Relaxed structures: F-43m TiPtSn(110) on I-42d CuGaSe2(110)

3 cells of TiPtSn(110) on 2 of CuGaSe2(110), with [1-1-2] along [1-10]; the film is strained by +4.5% and +3.2% in the plane and −3.5% along its normal. The learned potential PET-MAD placed the film on the substrate, for up to three pairs of terminations. DFT then relaxed up to 6 Å on each side of the interface, with the rest of the substrate held and the rest of the film rigid, and the same atoms of each slab alone.

The interface (24 Cu, 24 Ga, 33 Pt, 48 Se, 33 Sn and 33 Ti atoms), relaxed in r2SCAN+rVV10:
195
Lattice="4.6083 6.4309 0 -8.9742 6.4309 0 0 0 60.48" pbc="T T F"
Se -3.401 2.473 7.603
Se -5.584 8.904 7.603
Se -7.938 5.701 7.944
Se -1.146 5.7 7.944
Cu -1.494 3.41 8.548
Ga -5.898 6.819 8.523
Ga 0.893 6.819 8.523
Cu -3.676 9.841 8.548
Cu -6.474 9.459 9.744
Cu 0.317 9.459 9.744
Ga -2.25 6.434 9.942
Ga 4.541 6.435 9.942
Se 0.098 2.423 9.957
Se -4.485 5.522 9.953
Se 2.306 5.522 9.953
Se -2.085 8.853 9.957
Ga -1.067 3.226 11.913
Se -7.863 5.647 11.932
Se -1.071 5.647 11.932
Cu -5.586 6.423 11.898
Cu 1.205 6.423 11.898
Se -5.537 8.832 11.888
Se 1.254 8.832 11.888
Ga -3.25 9.657 11.913
Cu 0 0 13.891
Se 0.021 2.399 13.906
Ga -4.487 3.215 13.891
Ga 2.304 3.215 13.891
Se -4.448 5.639 13.876
Se 2.343 5.639 13.876
Cu -2.183 6.431 13.891
Se -2.161 8.83 13.906
Se -3.356 2.424 15.884
Cu -1.091 3.215 15.869
Se -1.07 5.615 15.854
Ga -5.579 6.431 15.869
Ga 1.213 6.431 15.869
Se -5.539 8.855 15.884
Cu -3.274 9.646 15.869
Se -3.253 12.045 15.854
Ga 0 0 17.847
Se 0.039 2.424 17.832
Cu -4.487 3.215 17.847
Cu 2.304 3.215 17.847
Ga -2.183 6.431 17.847
Se -2.144 8.855 17.832
Se -4.466 5.615 17.862
Se 2.326 5.615 17.862
Ga -1.091 3.215 19.825
Se -7.843 5.639 19.84
Se -1.052 5.639 19.84
Cu -5.579 6.431 19.825
Cu 1.213 6.431 19.825
Se -5.557 8.83 19.81
Se 1.234 8.83 19.81
Ga -3.274 9.646 19.825
Cu 0 0 21.803
Se 0.021 2.399 21.818
Ga -4.487 3.215 21.803
Ga 2.304 3.215 21.803
Se -4.448 5.639 21.787
Se 2.343 5.639 21.787
Cu -2.183 6.431 21.803
Se -2.161 8.83 21.818
Se -3.356 2.424 23.796
Cu -1.091 3.215 23.781
Se -1.07 5.615 23.765
Ga -5.579 6.431 23.781
Ga 1.213 6.431 23.781
Se -5.539 8.855 23.796
Cu -3.274 9.646 23.781
Se -3.253 12.045 23.765
Se 0.15 2.428 25.682
Ga 4.585 6.426 25.735
Ga -2.228 6.471 25.71
Se -2.083 8.885 25.722
Cu -4.414 3.263 25.783
Se 2.303 5.61 25.817
Se -4.498 5.669 25.797
Cu -6.551 9.633 25.832
Ga -1.096 3.274 27.544
Se -3.283 2.446 27.741
Se -7.805 5.623 27.655
Cu 1.119 6.503 27.704
Se -1.157 5.695 27.752
Se -5.447 8.773 27.793
Ga -3.198 9.634 27.75
Cu -5.222 6.346 28.208
Ga -4.331 4.291 29.136
Cu -2.862 6.248 29.441
Se -1.624 8.939 29.522
Se 0.192 2.478 29.551
Cu -8.625 6.506 29.705
Se 1.667 5.667 29.91
Ga -6.399 9.706 29.892
Se -6.297 6.087 30.591
Sn -3.103 4.654 31.597
Pt -2.335 7.393 31.736
Ti -0.144 5.675 31.755
Ti -7.564 7.904 31.842
Sn -4.511 9.11 31.802
Ti -1.611 10.213 31.773
Pt -0.832 3.164 31.871
Sn 3.106 6.928 31.917
Pt -3.77 11.694 32.04
Ti -2.394 2.631 33.843
Pt -4.594 4.198 33.839
Ti -3.792 6.867 33.764
Sn -0.747 8.002 33.795
Sn 0.738 3.68 33.92
Pt 1.373 6.319 33.851
Pt -6.067 8.483 33.907
Ti -5.32 11.13 33.935
Sn -6.734 5.86 34.027
Pt -2.295 7.41 35.938
Pt -0.884 3.128 35.986
Sn -3.05 4.782 35.97
Ti -0.103 5.807 35.971
Sn 2.991 6.92 35.96
Ti -7.62 7.95 36.006
Sn -4.469 9.034 35.995
Ti -1.523 10.072 35.97
Pt -3.803 11.694 36.024
Ti -2.387 2.59 38.082
Sn 0.706 3.69 38.082
Pt -4.63 4.194 38.083
Sn -6.813 5.834 38.082
Pt 1.434 6.338 38.083
Ti -3.843 6.877 38.082
Sn -0.749 7.978 38.082
Pt -6.085 8.481 38.083
Ti -5.298 11.165 38.082
Pt -0.87 3.122 40.191
Sn -3.053 4.762 40.19
Ti -0.083 5.805 40.191
Sn 3.01 6.906 40.19
Pt -2.325 7.409 40.191
Ti -7.602 7.949 40.191
Sn -4.508 9.049 40.19
Ti -1.538 10.093 40.191
Pt -3.781 11.697 40.191
Ti -2.387 2.59 42.3
Sn 0.706 3.69 42.299
Pt -4.63 4.194 42.3
Sn -6.813 5.834 42.299
Pt 1.434 6.338 42.3
Ti -3.843 6.877 42.3
Sn -0.749 7.978 42.299
Pt -6.085 8.481 42.3
Ti -5.298 11.165 42.3
Pt -0.87 3.122 44.409
Sn -3.053 4.762 44.408
Ti -0.083 5.805 44.408
Sn 3.01 6.906 44.408
Pt -2.325 7.409 44.409
Ti -7.602 7.949 44.408
Sn -4.508 9.049 44.408
Ti -1.538 10.093 44.408
Pt -3.781 11.697 44.409
Ti -2.387 2.59 46.517
Sn 0.706 3.69 46.517
Pt -4.63 4.194 46.518
Sn -6.813 5.834 46.517
Pt 1.434 6.338 46.518
Ti -3.843 6.877 46.517
Sn -0.749 7.978 46.517
Pt -6.085 8.481 46.518
Ti -5.298 11.165 46.517
Pt -0.875 3.12 48.609
Sn -3.059 4.761 48.628
Ti -0.091 5.806 48.596
Sn 3.004 6.904 48.628
Pt -2.33 7.407 48.609
Ti -7.61 7.949 48.596
Sn -4.515 9.048 48.628
Ti -1.546 10.093 48.596
Pt -3.786 11.694 48.609
Ti -2.411 2.586 50.743
Sn 0.73 3.705 50.664
Pt -4.659 4.189 50.728
Sn -6.789 5.848 50.664
Pt 1.404 6.333 50.728
Ti -3.867 6.873 50.743
Sn -0.725 7.992 50.664
Pt -6.115 8.476 50.728
Ti -5.322 11.16 50.743
Pt -0.915 3.117 52.646
Ti -0.273 5.743 52.637
Pt -2.37 7.404 52.646
Ti -7.792 7.887 52.637
Ti -1.728 10.03 52.637
Pt -3.825 11.692 52.646
Sn -3.1 4.757 52.912
Sn 2.963 6.901 52.912
Sn -4.556 9.044 52.912

The strained slab of F-43m TiPtSn(110) alone (33 Pt, 33 Sn and 33 Ti atoms), relaxed in r2SCAN+rVV10:
99
Lattice="4.6083 6.4309 0 -8.9742 6.4309 0 0 0 34.56" pbc="T T F"
Sn -3.103 4.745 6.627
Sn 2.889 6.865 6.613
Sn -4.342 9.104 6.821
Ti -0.171 5.766 6.934
Ti -1.548 10.092 6.899
Pt -0.866 3.126 6.975
Pt -2.226 7.402 6.973
Ti -7.848 7.849 7.003
Pt -3.736 11.751 6.984
Ti -3.811 6.844 8.839
Pt -6.077 8.474 8.84
Ti -2.372 2.575 8.864
Sn 0.778 3.711 8.936
Pt -4.608 4.192 8.888
Pt 1.435 6.331 8.898
Ti -5.304 11.185 8.861
Sn -6.721 5.848 8.958
Sn -0.668 8.008 8.961
Pt -0.831 3.121 11.01
Sn -3.007 4.765 10.987
Ti -0.074 5.796 11.01
Sn 3.05 6.915 10.988
Pt -2.299 7.408 11.011
Ti -7.583 7.941 10.991
Sn -4.476 9.053 10.964
Ti -1.527 10.084 11.007
Pt -3.752 11.699 11.011
Ti -2.349 2.592 13.096
Sn 0.745 3.693 13.095
Pt -4.591 4.196 13.097
Sn -6.774 5.836 13.095
Pt 1.473 6.34 13.097
Ti -3.804 6.88 13.096
Sn -0.71 7.98 13.095
Pt -6.046 8.483 13.097
Ti -5.259 11.167 13.096
Pt -0.832 3.124 15.205
Sn -3.015 4.764 15.204
Ti -0.044 5.808 15.205
Sn 3.049 6.908 15.204
Pt -2.287 7.412 15.205
Ti -7.563 7.952 15.205
Sn -4.47 9.052 15.204
Ti -1.5 10.095 15.205
Pt -3.742 11.699 15.205
Ti -2.349 2.592 17.314
Sn 0.745 3.693 17.313
Pt -4.591 4.196 17.314
Sn -6.774 5.836 17.313
Pt 1.473 6.34 17.314
Ti -3.804 6.88 17.314
Sn -0.71 7.98 17.313
Pt -6.046 8.483 17.314
Ti -5.259 11.167 17.314
Pt -0.832 3.124 19.423
Sn -3.015 4.764 19.422
Ti -0.044 5.808 19.422
Sn 3.049 6.908 19.422
Pt -2.287 7.412 19.423
Ti -7.563 7.952 19.422
Sn -4.47 9.052 19.422
Ti -1.5 10.095 19.422
Pt -3.742 11.699 19.423
Ti -2.349 2.592 21.531
Sn 0.745 3.693 21.53
Pt -4.591 4.196 21.532
Sn -6.774 5.836 21.53
Pt 1.473 6.34 21.532
Ti -3.804 6.88 21.531
Sn -0.71 7.98 21.53
Pt -6.046 8.483 21.532
Ti -5.259 11.167 21.531
Pt -0.837 3.122 23.623
Sn -3.021 4.763 23.642
Ti -0.052 5.808 23.61
Sn 3.043 6.907 23.642
Pt -2.292 7.409 23.623
Ti -7.571 7.952 23.61
Sn -4.476 9.05 23.642
Ti -1.508 10.095 23.61
Pt -3.747 11.697 23.623
Sn 0.768 3.707 25.678
Pt -4.621 4.191 25.741
Sn -6.75 5.851 25.678
Pt 1.443 6.335 25.741
Sn -0.687 7.995 25.678
Pt -6.076 8.479 25.741
Ti -2.373 2.588 25.757
Ti -3.828 6.875 25.757
Ti -5.283 11.163 25.757
Pt -0.876 3.119 27.66
Ti -0.234 5.745 27.65
Pt -2.332 7.407 27.66
Ti -7.753 7.889 27.65
Ti -1.69 10.033 27.65
Pt -3.787 11.694 27.66
Sn -3.062 4.76 27.926
Sn 3.002 6.903 27.926
Sn -4.517 9.047 27.926
